Computed properties of Ba4ZnHgAsP3 (P1)

Ba4ZnHgAsP3 was derived from Ba2HgAs2 (Cmc21; itself a constructed crystal) by replacing 75% of the As by P in an ordered pattern, then rearranging the P and As atoms into a pattern of space group P1, then replacing 50% of the Hg by Zn in an ordered pattern.

The geometry is from PBEsol (GPAW, 500 eV cutoff). Single-point runs followed with the hybrid HSE06 (VASP).

Computing times, on virtual CPUs of a shared Intel Xeon server
Method | k-points | One run
PBEsol (GPAW) | 3×3×3 | 6.6 min on 8 CPUs
r2SCAN (VASP) | 3×3×3 | not given
HSE06 (VASP) | 2×2×2 | not given
r2SCAN0 (VASP) | 2×2×2 | not given
One run is the wall time to compute the 20-atom cell from scratch, at fixed geometry with those k-points, plus any analysis of its bands, orbitals and charges, which differs between methods.

Spin-orbit coupling is left out of the properties listed below, though the crystal holds Hg. The formation energy's elemental references include orthorhombic P.

Triclinic, P1 (No. 1), with a = 8.681 Å, b = 8.810 Å, c = 9.069 Å, α = 61.0°, β = 82.9°, γ = 75.3°
P (0.666, 0.680, 0.780), (0.669, 0.210, 0.772), (0.334, 0.792, 0.276), (0.125, 0.879, 0.677), (0.111, 0.373, 0.700), (0.880, 0.684, 0.193)
As (0.339, 0.265, 0.277), (0.882, 0.186, 0.187)
Ba (0.917, 0.772, 0.495), (0.925, 0.273, 0.493), (0.079, 0.488, 0.991), (0.082, 0.981, 0.992), (0.594, 0.022, 0.153), (0.588, 0.526, 0.162), (0.409, 0.568, 0.658), (0.415, 0.065, 0.665)
Zn (0.191, 0.017, 0.358), (0.816, 0.372, 0.847)
Hg (0.193, 0.531, 0.353), (0.805, 0.876, 0.846)

At 0 K, the machine-learned potential SevenNet-0 finds no imaginary vibration in a supercell of 40 atoms. Its PBEsol energy of mixing from Ba4Hg2AsP3 and Ba4Zn2AsP3 in the P1 structure is +3 meV/atom.

Band gap (eV): PBEsol gives 0.33, HSE06 gives 1.04
Formation energy (eV/atom): PBEsol gives −0.883
Volume per atom (Å³): PBEsol gives 29.33

In PBEsol the gap is direct in this ordered cell; the valence edge is mainly P p and As p. r2SCAN0 typically makes a semiconductor's gap 0.7 eV too wide. The hybrid r2SCAN0 in the program VASP disagrees on the band gap, giving 1.81 eV. The machine-learned potential SevenNet-0 disagrees on the volume per atom, giving 32.55 Å³.